Relaxed crystal structures

LiLaSnP2 (I-4m2), relaxed in r2SCAN:
{"group": "I-4m2", "cell": {"a": 4.071, "c": 13.034}, "sites": [["Li", "2a", 0, 0, 0], ["La", "2c", 0, 0.5, 0.25], ["Sn", "2b", 0, 0, 0.5], ["P", "4f", 0, 0.5, 0.6631]]}

LiLaSnP2 (R-3m), relaxed in r2SCAN:
{"group": "R-3m", "cell": {"a": 4.191, "c": 46.811}, "sites": [["Li", "6c", 0, 0, 0.3505], ["La", "6c", 0, 0, 0.0711], ["Sn", "6c", 0, 0, 0.1916], ["P", "6c", 0, 0, 0.2952], ["P", "6c", 0, 0, 0.4475]]}

LiLaSnP2 (P21/m), relaxed in r2SCAN:
{"group": "P2_1/m", "cell": {"a": 4.381, "b": 4.2, "c": 12.43, "beta": 92.3}, "sites": [["Li", "2e", 0.7796, 0.25, 0.0043], ["La", "2e", 0.2447, 0.25, 0.372], ["Sn", "2e", 0.2976, 0.25, 0.8267], ["P", "2e", 0.3025, 0.25, 0.1377], ["P", "2e", 0.2615, 0.25, 0.6158]]}

LiLaSnP2 (P21/m), relaxed in r2SCAN:
{"group": "P2_1/m", "cell": {"a": 7.178, "b": 4.114, "c": 9.044, "beta": 74.32}, "sites": [["La", "2e", 0.7508, 0.25, 0.0008], ["P", "2e", 0.0184, 0.25, 0.199], ["P", "2e", 0.5039, 0.75, 0.2096], ["Sn", "2e", 0.2821, 0.25, 0.3492], ["Li", "2e", 0.8129, 0.75, 0.317]]}

LiLaSnP2 (R3m), relaxed in r2SCAN:
{"group": "R3m", "cell": {"a": 4.119, "c": 26.497}, "sites": [["La", "3a", 0, 0, 0], ["P", "3a", 0, 0, 0.7452], ["Sn", "3a", 0, 0, 0.4618], ["P", "3a", 0, 0, 0.2745], ["Li", "3a", 0, 0, 0.5724]]}

LiLaSnP2 (P21/c), relaxed in r2SCAN:
{"group": "P2_1/c", "cell": {"a": 9.041, "b": 8.275, "c": 7.134, "beta": 105.31}, "sites": [["La", "4e", -0.0027, 0.1247, 0.7477], ["P", "4e", 0.2077, 0.1294, 0.4794], ["P", "4e", 0.2009, 0.6204, 0.4866], ["Sn", "4e", 0.3483, 0.1193, 0.1919], ["Li", "4e", 0.3182, 0.6285, 0.1922]]}

LiLaSnP2 (Cmc21), relaxed in r2SCAN:
{"group": "Cmc2_1", "cell": {"a": 4.081, "b": 14.092, "c": 8.405}, "sites": [["La", "4a", 0, 0.3223, 0.49], ["P", "4a", 0, 0.3035, -0.1534], ["P", "4a", 0, 0.0271, 0.0252], ["Li", "4a", 0, 0.0907, 0.3038], ["Sn", "4a", 0, 0.4145, 0.1035]]}

LiCaLaP2 (Cmc21), relaxed in r2SCAN:
{"group": "Cmc2_1", "cell": {"a": 4.173, "b": 15.852, "c": 7.101}, "sites": [["La", "4a", 0, 0.2965, 0.49], ["P", "4a", 0, 0.3292, -0.1079], ["P", "4a", 0, 0.0672, -0.0678], ["Li", "4a", 0, 0.0932, 0.3044], ["Ca", "4a", 0, 0.4713, 0.1417]]}

LiLaSnP2 (P21/m), relaxed in r2SCAN:
{"group": "P2_1/m", "cell": {"a": 7.83, "b": 4.278, "c": 6.831, "beta": 89.99}, "sites": [["La", "2e", 0.7638, 0.25, -0.0282], ["P", "2e", 0.0596, 0.25, 0.2395], ["P", "2e", 0.5993, 0.75, 0.2593], ["Sn", "2e", 0.685, 0.25, 0.4928], ["Li", "2e", 0.9327, 0.75, 0.3765]]}

LiLaSnP2 (Pnma), relaxed in r2SCAN:
{"group": "Pnma", "cell": {"a": 13.225, "b": 4.119, "c": 9.042}, "sites": [["La", "4c", 0.3558, 0.25, 0.4364], ["Sn", "4c", 0.1126, 0.25, 0.5815], ["Li", "4c", 0.0876, 0.25, 0.2647], ["P", "4c", 0.5101, 0.25, 0.6822], ["P", "4c", 0.259, 0.25, 0.1399]]}

LiLaSnP2 (R3m), relaxed in r2SCAN:
{"group": "R3m", "cell": {"a": 4.191, "c": 46.785}, "sites": [["Sn", "3a", 0, 0, 0], ["P", "3a", 0, 0, 0.3618], ["La", "3a", 0, 0, 0.7361], ["P", "3a", 0, 0, 0.1042], ["La", "3a", 0, 0, 0.4796], ["P", "3a", 0, 0, 0.8471], ["Li", "3a", 0, 0, 0.1994], ["Li", "3a", 0, 0, 0.9], ["P", "3a", 0, 0, 0.2566], ["Sn", "3a", 0, 0, 0.6172]]}

LiLaSnP2 (P21/m), relaxed in r2SCAN:
{"group": "P2_1/m", "cell": {"a": 7.179, "b": 4.11, "c": 17.702, "beta": 97.67}, "sites": [["P", "2e", 0.2547, 0.25, -0.0015], ["La", "2e", 0.6176, 0.25, 0.1034], ["La", "2e", 0.1169, 0.75, 0.1029], ["P", "2e", 0.9831, 0.25, 0.2018], ["P", "2e", 0.4776, 0.75, 0.2075], ["Sn", "2e", 0.3229, 0.25, 0.2761], ["Li", "2e", 0.838, 0.75, 0.2578], ["Li", "2e", 0.3988, 0.25, 0.447], ["Sn", "2e", 0.8945, 0.75, 0.4182], ["P", "2e", 0.7689, 0.25, 0.4961]]}

LiLaSnP2 (C2/m), relaxed in r2SCAN:
{"group": "C2/m", "cell": {"a": 17.584, "b": 4.121, "c": 7.132, "beta": 97.24}, "sites": [["La", "2a", 0, 0, 0], ["La", "2d", 0, 0.5, 0.5], ["P", "4i", 0.1012, 0, 0.3627], ["P", "4i", 0.6042, 0, 0.8638], ["Sn", "4i", 0.1736, 0, 0.705], ["Li", "4i", 0.6595, 0, 0.2203]]}
